Relaxed structures: R-3m LiCoO2(0001) on Pnnm FeSe2(001)

4 cells of LiCoO2(0001) on 1 of FeSe2(001), with [1-100] along [100]; the film is strained by +2.5% and −1.7% in the plane and −0.2% along its normal. The learned potential PET-MAD placed the film on the substrate, for up to three pairs of terminations. DFT then relaxed up to 6 Å on each side of the interface, with the rest of the substrate held and the rest of the film rigid, and the same atoms of each slab alone.

The strained slab of R-3m LiCoO2(0001) alone (16 Co, 16 Li and 32 O atoms), relaxed in r2SCAN+rVV10:
64
Lattice="4.7704 0 0 0 5.745 0 0 0 32" pbc="T T F"
Li 2.139 0.355 7.141
Li 2.139 3.228 7.141
O 2.917 1.791 8.032
O 2.917 4.664 8.032
O 0.564 0.355 8.081
O 0.564 3.228 8.081
Co 3.728 0.355 9.052
Co 1.321 1.791 9.083
Co 3.728 3.228 9.052
Co 1.321 4.664 9.083
O 2.122 0.355 10.09
O 4.482 1.791 10.076
O 2.122 3.228 10.09
O 4.482 4.664 10.076
Li 0.545 0.356 11.388
Li 2.921 1.792 11.377
Li 0.545 3.228 11.388
Li 2.921 4.664 11.377
O 3.741 0.355 12.678
O 1.356 1.792 12.678
O 3.741 3.228 12.678
O 1.356 4.664 12.678
Co 2.133 0.355 13.695
Co 4.518 1.791 13.695
Co 2.133 3.227 13.695
Co 4.518 4.664 13.695
O 0.524 0.355 14.712
O 2.909 1.791 14.712
O 0.524 3.227 14.712
O 2.909 4.663 14.712
Li 3.723 0.355 16.001
Li 1.338 1.791 16.001
Li 3.723 3.227 16.001
Li 1.338 4.664 16.001
O 2.151 0.355 17.29
O 4.536 1.792 17.29
O 2.151 3.228 17.29
O 4.536 4.664 17.29
Co 0.543 0.355 18.307
Co 2.928 1.791 18.307
Co 0.543 3.227 18.307
Co 2.928 4.664 18.307
O 3.704 0.355 19.324
O 1.319 1.791 19.324
O 3.704 3.227 19.324
O 1.319 4.663 19.324
Li 2.143 0.354 20.637
Li 4.523 1.792 20.629
Li 2.143 3.226 20.637
Li 4.523 4.664 20.629
O 0.583 0.356 21.941
O 2.937 1.793 21.928
O 0.583 3.228 21.941
O 2.937 4.665 21.928
Co 3.737 0.356 22.924
Co 3.737 3.228 22.924
Co 1.334 1.791 22.967
Co 1.334 4.663 22.967
O 4.495 1.792 23.924
O 4.495 4.665 23.924
O 2.14 0.355 23.983
O 2.14 3.227 23.983
Li 2.946 1.792 24.864
Li 2.946 4.665 24.864
